Relaxed surfaces of FeCoAl2 (P4/mmm)

Miller indices refer to the conventional cell with roughly a = 4.0 Å, c = 2.8 Å. A slab's termination, or an adsorbate's site, needn't be the most stable one. Unless it was free, the lattice is the bulk crystal's, which may come from another functional.

A (111) slab (10 Al, 5 Co and 5 Fe atoms, net moment 4.8 μB), relaxed in r2SCAN:
20
Lattice="4.9641 0 0 1.6331 4.6878 0 0 0 22.2327" pbc="T T F"
Al 5.732 2.213 6.947
Al 3.975 4.685 6.947
Co 3.255 2.313 7.1
Fe 6.429 4.568 7.175
Fe 5.042 3.583 8.985
Co 1.692 1.202 9.102
Al 4.17 1.233 9.129
Al 2.536 3.532 9.129
Co 0.032 0.023 11.116
Al 2.515 0.023 11.116
Al 0.849 2.367 11.116
Fe 3.331 2.367 11.116
Al 4.126 1.202 13.104
Al 2.493 3.501 13.104
Co 4.97 3.532 13.13
Fe 1.62 1.151 13.248
Fe 0.233 0.166 15.058
Co 3.407 2.421 15.133
Al 2.687 0.049 15.286
Al 0.93 2.521 15.286

A (111) slab with C added as an adsorbate (30 Al, 1 C, 15 Co and 15 Fe atoms, net moment 13.8 μB), relaxed in r2SCAN with the first 36 atoms held:
61
Lattice="6.5972 4.6878 0 -1.698 9.3756 0 0 0 22.2327" pbc="T T F"
Al 0.768 2.213 5.697
Al 3.975 4.685 5.697
Al 2.401 6.9 5.697
Al 0.644 9.373 5.697
Al 5.608 9.373 5.697
Al 4.034 11.588 5.697
Co 3.255 2.313 5.85
Co -0.076 7.001 5.85
Co 4.888 7.001 5.85
Fe 1.465 4.568 5.925
Fe 6.429 4.568 5.925
Fe 3.098 9.256 5.925
Fe 0.078 3.583 7.735
Fe 5.042 3.583 7.735
Fe 1.711 8.27 7.735
Co 1.692 1.202 7.852
Al 2.536 3.532 7.879
Al 0.839 5.921 7.879
Co 3.325 5.89 7.852
Al 5.803 5.921 7.879
Al -0.795 8.22 7.879
Al 4.169 8.22 7.879
Al 2.472 10.609 7.879
Co 4.958 10.578 7.852
Co 0.032 0.023 9.866
Al 0.849 2.367 9.866
Fe 3.331 2.367 9.866
Al -0.817 4.711 9.866
Co 1.666 4.711 9.866
Al 4.148 4.711 9.866
Fe 0 7.055 9.866
Al 2.482 7.055 9.866
Fe 4.964 7.055 9.866
Al 0.817 9.399 9.866
Co 3.299 9.399 9.866
Al 4.115 11.743 9.866
Al 0.798 5.88 11.816
Al 5.772 5.906 11.837
Al -0.829 8.198 11.826
Co 0.003 3.541 11.881
Al 2.492 3.493 11.856
Co 1.635 8.215 11.904
Al 4.124 8.194 11.861
Al 2.415 10.577 11.851
Co 3.298 12.918 11.917
Fe 3.253 5.837 11.996
Fe -0.066 10.529 11.97
Fe 4.884 10.537 12.03
Fe 0.141 0.11 13.831
Fe 1.819 4.846 13.796
Fe 3.449 9.524 13.818
Co 3.381 2.41 13.892
Co 0.05 7.064 13.886
Co 5.022 7.072 13.887
Al 0.904 2.469 14.007
Al -0.696 4.69 14.042
Al 4.268 4.722 14.033
Al 2.557 7.197 14.029
Al 0.934 9.437 14.034
Al 4.141 11.859 14.099
C -0.748 8.317 14.837

A (111) slab (30 Al, 15 Co and 15 Fe atoms, net moment 14.8 μB), relaxed in r2SCAN with the first 36 atoms held:
60
Lattice="6.5972 4.6878 0 -1.698 9.3756 0 0 0 22.2327" pbc="T T F"
Al 0.768 2.213 5.697
Al 3.975 4.685 5.697
Al 2.401 6.9 5.697
Al 0.644 9.373 5.697
Al 5.608 9.373 5.697
Al 4.034 11.588 5.697
Co 3.255 2.313 5.85
Co -0.076 7.001 5.85
Co 4.888 7.001 5.85
Fe 1.465 4.568 5.925
Fe 6.429 4.568 5.925
Fe 3.098 9.256 5.925
Fe 0.078 3.583 7.735
Fe 5.042 3.583 7.735
Fe 1.711 8.27 7.735
Co 1.692 1.202 7.852
Al 2.536 3.532 7.879
Al 0.839 5.921 7.879
Co 3.325 5.89 7.852
Al 5.803 5.921 7.879
Al -0.795 8.22 7.879
Al 4.169 8.22 7.879
Al 2.472 10.609 7.879
Co 4.958 10.578 7.852
Co 0.032 0.023 9.866
Al 0.849 2.367 9.866
Fe 3.331 2.367 9.866
Al -0.817 4.711 9.866
Co 1.666 4.711 9.866
Al 4.148 4.711 9.866
Fe 0 7.055 9.866
Al 2.482 7.055 9.866
Fe 4.964 7.055 9.866
Al 0.817 9.399 9.866
Co 3.299 9.399 9.866
Al 4.115 11.743 9.866
Co 0.003 3.528 11.878
Al 2.489 3.496 11.857
Co 4.966 3.528 11.878
Al 0.788 5.887 11.856
Al 5.753 5.888 11.856
Al -0.843 8.185 11.858
Co 1.634 8.216 11.878
Al 4.122 8.183 11.858
Al 2.421 10.575 11.856
Fe 1.613 1.147 11.997
Fe 3.245 5.834 12
Fe 4.878 10.522 12.001
Fe 0.217 0.156 13.809
Fe 1.851 4.845 13.809
Fe 3.484 9.532 13.81
Co 0.061 7.096 13.885
Co 5.027 7.096 13.885
Co 1.695 11.785 13.886
Al 0.916 2.513 14.035
Al -0.659 4.723 14.036
Al 4.304 4.723 14.034
Al 2.55 7.2 14.034
Al 0.973 9.412 14.034
Al 4.182 11.889 14.038

A (111) slab with O added as an adsorbate (30 Al, 15 Co, 15 Fe and 1 O atoms, net moment 15.1 μB), relaxed in r2SCAN with the first 36 atoms held:
61
Lattice="6.5972 4.6878 0 -1.698 9.3756 0 0 0 22.2327" pbc="T T F"
Al 0.768 2.213 5.697
Al 3.975 4.685 5.697
Al 2.401 6.9 5.697
Al 0.644 9.373 5.697
Al 5.608 9.373 5.697
Al 4.034 11.588 5.697
Co 3.255 2.313 5.85
Co -0.076 7.001 5.85
Co 4.888 7.001 5.85
Fe 1.465 4.568 5.925
Fe 6.429 4.568 5.925
Fe 3.098 9.256 5.925
Fe 0.078 3.583 7.735
Fe 5.042 3.583 7.735
Fe 1.711 8.27 7.735
Co 1.692 1.202 7.852
Al 2.536 3.532 7.879
Al 0.839 5.921 7.879
Co 3.325 5.89 7.852
Al 5.803 5.921 7.879
Al -0.795 8.22 7.879
Al 4.169 8.22 7.879
Al 2.472 10.609 7.879
Co 4.958 10.578 7.852
Co 0.032 0.023 9.866
Al 0.849 2.367 9.866
Fe 3.331 2.367 9.866
Al -0.817 4.711 9.866
Co 1.666 4.711 9.866
Al 4.148 4.711 9.866
Fe 0 7.055 9.866
Al 2.482 7.055 9.866
Fe 4.964 7.055 9.866
Al 0.817 9.399 9.866
Co 3.299 9.399 9.866
Al 4.115 11.743 9.866
Al 2.487 3.497 11.847
Al 0.814 5.871 11.833
Al 4.114 8.213 11.833
Al 2.423 10.574 11.847
Co -0.01 3.542 11.873
Co 4.973 3.534 11.889
Al 5.781 5.873 11.864
Al -0.848 8.215 11.864
Co 1.643 8.201 11.873
Fe 1.62 1.151 12
Fe 3.279 5.84 12.015
Fe 4.896 10.551 12.015
Fe 1.882 4.875 13.82
Co 0.133 7.1 13.826
Co 5.05 7.166 13.826
Fe 3.525 9.549 13.82
Fe 0.292 0.208 13.925
Co 3.346 2.378 13.86
Al 0.933 2.576 13.996
Al 1.042 9.409 13.996
Al 4.305 4.724 14.069
Al -0.626 4.771 14.055
Al 2.601 7.216 14.055
Al 4.18 11.887 14.069
O 5.632 4.002 15.084

A (111) slab with O added as an adsorbate (30 Al, 15 Co, 15 Fe and 1 O atoms, net moment 14.5 μB), relaxed in r2SCAN with the first 36 atoms held:
61
Lattice="6.5972 4.6878 0 -1.698 9.3756 0 0 0 22.2327" pbc="T T F"
Al 0.768 2.213 5.697
Al 3.975 4.685 5.697
Al 2.401 6.9 5.697
Al 0.644 9.373 5.697
Al 5.608 9.373 5.697
Al 4.034 11.588 5.697
Co 3.255 2.313 5.85
Co -0.076 7.001 5.85
Co 4.888 7.001 5.85
Fe 1.465 4.568 5.925
Fe 6.429 4.568 5.925
Fe 3.098 9.256 5.925
Fe 0.078 3.583 7.735
Fe 5.042 3.583 7.735
Fe 1.711 8.27 7.735
Co 1.692 1.202 7.852
Al 2.536 3.532 7.879
Al 0.839 5.921 7.879
Co 3.325 5.89 7.852
Al 5.803 5.921 7.879
Al -0.795 8.22 7.879
Al 4.169 8.22 7.879
Al 2.472 10.609 7.879
Co 4.958 10.578 7.852
Co 0.032 0.023 9.866
Al 0.849 2.367 9.866
Fe 3.331 2.367 9.866
Al -0.817 4.711 9.866
Co 1.666 4.711 9.866
Al 4.148 4.711 9.866
Fe 0 7.055 9.866
Al 2.482 7.055 9.866
Fe 4.964 7.055 9.866
Al 0.817 9.399 9.866
Co 3.299 9.399 9.866
Al 4.115 11.743 9.866
Al 0.778 5.9 11.839
Al 5.746 5.881 11.834
Al 2.422 10.559 11.832
Co 0.026 3.51 11.933
Al 2.509 3.499 11.862
Al -0.827 8.213 11.878
Co 1.647 8.218 11.872
Al 4.149 8.181 11.876
Co 3.296 12.898 11.87
Fe 1.607 1.165 12.015
Fe 3.24 5.858 11.99
Fe 4.877 10.539 11.988
Fe 1.808 4.894 13.797
Fe 3.482 9.538 13.811
Fe 0.138 0.2 13.941
Al 4.187 4.595 13.911
Co 0.061 7.101 13.894
Co 1.768 11.693 13.871
Al -0.674 4.741 14.007
Co 5.032 6.995 13.971
Al 2.54 7.22 14.021
Al 0.954 9.386 14.006
Al 4.222 11.885 14.046
Al 1.1 2.594 14.111
O -0.106 1.69 15.058

A (111) slab with O added as an adsorbate (30 Al, 15 Co, 15 Fe and 1 O atoms, net moment 15.1 μB), relaxed in r2SCAN with the first 36 atoms held:
61
Lattice="6.5972 4.6878 0 -1.698 9.3756 0 0 0 22.2327" pbc="T T F"
Al 0.768 2.213 5.697
Al 3.975 4.685 5.697
Al 2.401 6.9 5.697
Al 0.644 9.373 5.697
Al 5.608 9.373 5.697
Al 4.034 11.588 5.697
Co 3.255 2.313 5.85
Co -0.076 7.001 5.85
Co 4.888 7.001 5.85
Fe 1.465 4.568 5.925
Fe 6.429 4.568 5.925
Fe 3.098 9.256 5.925
Fe 0.078 3.583 7.735
Fe 5.042 3.583 7.735
Fe 1.711 8.27 7.735
Co 1.692 1.202 7.852
Al 2.536 3.532 7.879
Al 0.839 5.921 7.879
Co 3.325 5.89 7.852
Al 5.803 5.921 7.879
Al -0.795 8.22 7.879
Al 4.169 8.22 7.879
Al 2.472 10.609 7.879
Co 4.958 10.578 7.852
Co 0.032 0.023 9.866
Al 0.849 2.367 9.866
Fe 3.331 2.367 9.866
Al -0.817 4.711 9.866
Co 1.666 4.711 9.866
Al 4.148 4.711 9.866
Fe 0 7.055 9.866
Al 2.482 7.055 9.866
Fe 4.964 7.055 9.866
Al 0.817 9.399 9.866
Co 3.299 9.399 9.866
Al 4.115 11.743 9.866
Al 0.785 5.892 11.838
Al 4.125 8.179 11.839
Co -0.001 3.538 11.876
Al 2.497 3.497 11.859
Co 4.975 3.535 11.896
Al 5.757 5.889 11.858
Al -0.84 8.187 11.858
Co 1.643 8.211 11.876
Al 2.426 10.583 11.859
Fe 1.625 1.154 12.031
Fe 3.251 5.833 12.001
Fe 4.88 10.527 12.001
Fe 0.285 0.203 13.814
Fe 1.828 4.877 13.773
Fe 3.508 9.498 13.773
Co 3.371 2.395 13.909
Co 0.079 7.103 13.879
Co 5.036 7.113 13.879
Al 0.895 2.569 14.005
Al 1.022 9.375 14.005
Al -0.655 4.752 14.053
Al 4.289 4.789 14.069
Al 2.574 7.194 14.053
Al 4.235 11.85 14.069
O 4.709 3.346 15.049
